Relaxed surfaces of SrLiAlF6 (P-31c)

Miller indices refer to the conventional cell with roughly a = 5.1 Å, c = 10.2 Å. A slab's termination, or an adsorbate's site, needn't be the most stable one. Unless it was free, the lattice is the bulk crystal's, which may come from another functional.

A (10-10) slab (6 Al, 36 F, 6 Li and 6 Sr atoms), relaxed in r2SCAN:
54
Lattice="5.0601 0 0 0 10.295 0 0 0 30.0073" pbc="T T F"
F 4.125 1.6 7.989
Li 2.53 2.574 7.986
F 0.935 3.548 7.989
F 1.448 1.456 9.124
Al 0 2.574 9.134
F 3.612 3.692 9.124
F 4.38 1.567 10.53
F 0.68 3.58 10.53
Sr 2.533 0.04 10.688
Sr 2.527 5.107 10.688
F 4.348 6.67 10.76
F 0.712 8.773 10.76
Al 0 7.721 12.027
Li 0 2.574 12.075
F 1.477 6.675 12.156
F 3.583 8.768 12.156
F 1.701 1.526 12.347
F 3.359 3.621 12.347
F 4.239 6.694 13.303
F 0.821 8.748 13.303
F 4.008 1.539 13.451
F 1.052 3.608 13.451
Li 2.53 7.721 13.515
Al 2.53 2.574 13.577
F 1.887 1.53 14.901
F 3.173 3.618 14.901
Sr 0 0 15.004
Sr 0 5.147 15.004
F 1.887 6.677 15.106
F 3.173 8.765 15.106
Al 2.53 7.721 16.431
Li 2.53 2.574 16.492
F 4.008 6.687 16.557
F 1.052 8.756 16.557
F 4.239 1.547 16.704
F 0.821 3.601 16.704
F 1.701 6.674 17.66
F 3.359 8.769 17.66
F 1.477 1.527 17.852
F 3.583 3.62 17.852
Li 0 7.721 17.933
Al 0 2.574 17.98
F 4.348 1.522 19.248
F 0.712 3.625 19.248
Sr 2.533 5.188 19.32
Sr 2.527 10.255 19.32
F 4.38 6.715 19.478
F 0.68 8.728 19.478
F 1.448 6.603 20.883
Al 0 7.721 20.873
F 3.612 8.839 20.883
F 4.125 6.747 22.018
Li 2.53 7.721 22.021
F 0.935 8.695 22.018

A (10-11) slab (12 Al, 72 F, 12 Li and 12 Sr atoms), relaxed in r2SCAN with the first 42 atoms held:
108
Lattice="10.1203 0 0 2.5301 11.1888 0 0 0 27.4963" pbc="T T F"
F 3.36 7.006 11.59
F 8.42 7.006 11.59
Sr 2.53 3.02 11.732
Sr 7.59 3.02 11.732
F 4.23 10.222 11.874
F 9.29 10.222 11.874
Li 5.06 0.08 12.068
Li 10.12 0.08 12.068
F 4.41 4.383 12.451
F 9.471 4.383 12.451
F 3.36 0.945 12.688
F 8.42 0.945 12.688
F 6.54 9.782 12.91
F 11.6 9.782 12.91
F 5.71 6.294 13.264
F 10.77 6.294 13.264
Al 5.06 10.696 13.412
Al 10.12 10.696 13.412
F 1.05 0.504 13.723
F 6.111 0.504 13.723
Sr 2.53 7.756 13.748
Sr 7.59 7.756 13.748
F 1.48 3.82 13.773
F 6.54 3.82 13.773
Al 5.06 4.816 14.084
Al 10.12 4.816 14.084
F 4.41 9.219 14.232
F 9.471 9.219 14.232
F 3.58 5.731 14.587
F 8.641 5.731 14.587
F 4.23 3.379 14.809
F 9.29 3.379 14.809
F 5.71 11.13 15.046
F 10.77 11.13 15.046
Li 2.53 4.244 15.428
Li 7.59 4.244 15.428
F 5.89 5.29 15.622
F 10.95 5.29 15.622
Sr 5.06 1.304 15.764
Sr 10.12 1.304 15.764
F 6.76 8.506 15.906
F 11.82 8.506 15.906
F 9.102 0.717 7.833
F 4.004 0.423 7.958
Sr 9.886 4.697 8.132
Li 7.442 1.449 8.261
Li 2.54 1.493 8.258
F 0.853 2.532 8.304
F 5.837 2.278 8.419
F 7.628 5.586 8.352
F 1.481 6.259 8.52
F 1.34 0.176 8.861
F 8.989 11.171 8.933
F 8.754 7.638 9.148
Al 10.044 1.223 9.246
Al 4.992 1.026 9.331
F 2.85 8.27 9.379
F 8.685 2.449 9.492
F 3.929 5.819 9.54
F 3.539 2.082 9.715
Sr 10.258 9.339 9.842
Sr 4.983 9.391 9.762
Al 7.751 6.385 9.968
Al 2.453 6.605 10.023
F 6.322 7.451 10.039
F 9.175 5.231 10.171
F 6.858 10.827 10.316
F 11.85 11.105 10.253
F 1.756 5.056 10.725
F 0.652 1.782 10.807
F 6.737 5.129 10.798
F 11.139 7.396 10.83
F 5.76 1.576 10.911
Li 4.982 5.834 11.165
Li 10.149 5.971 11.538
Li 10.092 9.541 15.958
Li 5.139 9.678 16.331
F 1.83 2.748 16.585
F 6.939 2.541 16.689
F 9.102 8.116 16.666
F 3.384 10.384 16.698
F 8.365 10.456 16.771
F 8.391 4.408 17.244
F 3.263 4.685 17.18
F 11.066 10.281 17.326
F 3.799 8.061 17.457
Al 7.667 8.907 17.473
Al 2.369 9.127 17.528
Sr 5.137 6.121 17.734
Sr 9.982 6.173 17.654
F 4.052 2.241 17.781
F 9.025 1.875 18.005
F 6.191 9.693 17.956
F 7.27 7.242 18.117
Al 2.598 3.297 18.165
Al 7.666 3.101 18.25
F 11.486 7.875 18.348
F 6.251 4.147 18.635
F 1.131 4.341 18.563
F 8.639 9.253 18.977
F 1.753 2.045 19.078
F 2.492 9.926 19.145
F 6.738 1.792 19.192
Li 5.05 2.83 19.238
Li 10.268 2.875 19.236
Sr 10.355 10.815 19.364
F 3.586 3.9 19.538
F 8.609 3.607 19.664

A (11-24) slab (12 Al, 72 F, 12 Li and 12 Sr atoms), relaxed in r2SCAN with the first 36 atoms held:
108
Lattice="8.7644 0 0 0 14.4363 0 0 0 24.9508" pbc="T T F"
F 4.51 3.032 11.309
F 4.255 10.25 11.309
F 7.072 3.158 11.437
F 1.692 10.376 11.437
F 1.565 0.358 11.552
Li 2.921 1.835 11.573
Al 5.843 1.835 11.573
F 1.565 3.312 11.594
Sr 4.382 5.444 11.573
F 7.2 7.577 11.552
Al 2.921 9.054 11.573
Li 5.843 9.054 11.573
F 7.2 10.531 11.594
Sr 4.382 12.663 11.573
F 7.072 0.513 11.709
F 1.692 7.731 11.709
F 4.51 0.639 11.838
F 4.255 7.857 11.838
F 0.127 4.805 13.113
F 8.637 12.023 13.113
F 2.69 4.931 13.241
F 6.074 12.15 13.241
Sr 0 0 13.378
F 5.947 2.132 13.357
Al 1.461 3.609 13.378
Li 7.304 3.609 13.378
F 5.947 5.086 13.399
Sr 0 7.218 13.378
F 2.817 9.35 13.357
Li 1.461 10.827 13.378
Al 7.304 10.827 13.378
F 2.817 12.304 13.399
F 2.69 2.287 13.514
F 6.074 9.505 13.514
F 0.127 2.413 13.642
F 8.637 9.631 13.642
F 3.694 4.053 7.629
F 4.341 6.412 7.57
F 5.07 11.271 7.629
F 4.423 13.63 7.57
F 1.312 4.678 7.841
F 2.055 7.126 7.758
F 7.452 11.896 7.841
F 6.709 14.344 7.758
Sr 4.715 1.858 7.99
Li 5.973 5.43 8.027
Al 2.812 5.552 7.991
F 7.174 6.861 8.014
Sr 4.049 9.076 7.99
Li 2.792 12.648 8.027
Al 5.952 12.77 7.991
F 1.59 14.079 8.014
F 6.5 3.628 8.136
F 2.264 10.846 8.136
F 0.235 1.34 9.505
F 8.53 8.558 9.505
F 2.857 1.285 9.561
Sr 8.556 3.739 9.598
F 5.908 8.503 9.561
Sr 0.208 10.957 9.598
Al 1.505 0.065 9.731
Li 7.432 0.158 9.736
F 2.861 5.651 9.72
Al 7.259 7.283 9.731
Li 1.333 7.376 9.736
F 5.903 12.869 9.72
F 5.985 1.472 9.833
F 2.78 8.69 9.833
F 6.102 5.866 9.953
F 8.659 6.138 10.033
F 2.662 13.084 9.953
F 0.106 13.356 10.033
F 4.488 6.524 14.918
F 4.276 13.743 14.918
F 7.044 6.796 14.998
F 1.72 14.014 14.998
F 1.602 3.973 15.118
F 7.162 11.191 15.118
Li 3.05 5.287 15.215
Al 5.888 5.379 15.22
F 1.521 7.011 15.231
Li 5.715 12.505 15.215
Al 2.877 12.597 15.22
F 7.244 14.229 15.231
Sr 4.174 1.706 15.352
F 4.617 4.105 15.446
F 7.239 4.16 15.39
Sr 4.59 8.924 15.352
F 4.147 11.323 15.446
F 1.526 11.378 15.39
F 2.118 1.816 16.815
F 6.647 9.034 16.815
Li 1.59 0.015 16.924
F 5.972 5.802 16.936
Li 7.174 7.233 16.924
F 2.792 13.02 16.936
Sr 0.333 3.586 16.96
Al 1.57 7.111 16.96
Sr 8.432 10.805 16.96
Al 7.195 14.329 16.96
F 5.695 0.767 17.11
F 3.07 7.985 17.11
F 2.327 5.537 17.193
F 6.438 12.755 17.193
F 8.076 1.392 17.322
F 0.688 8.61 17.322
F 0.041 6.251 17.38
F 8.723 13.469 17.38
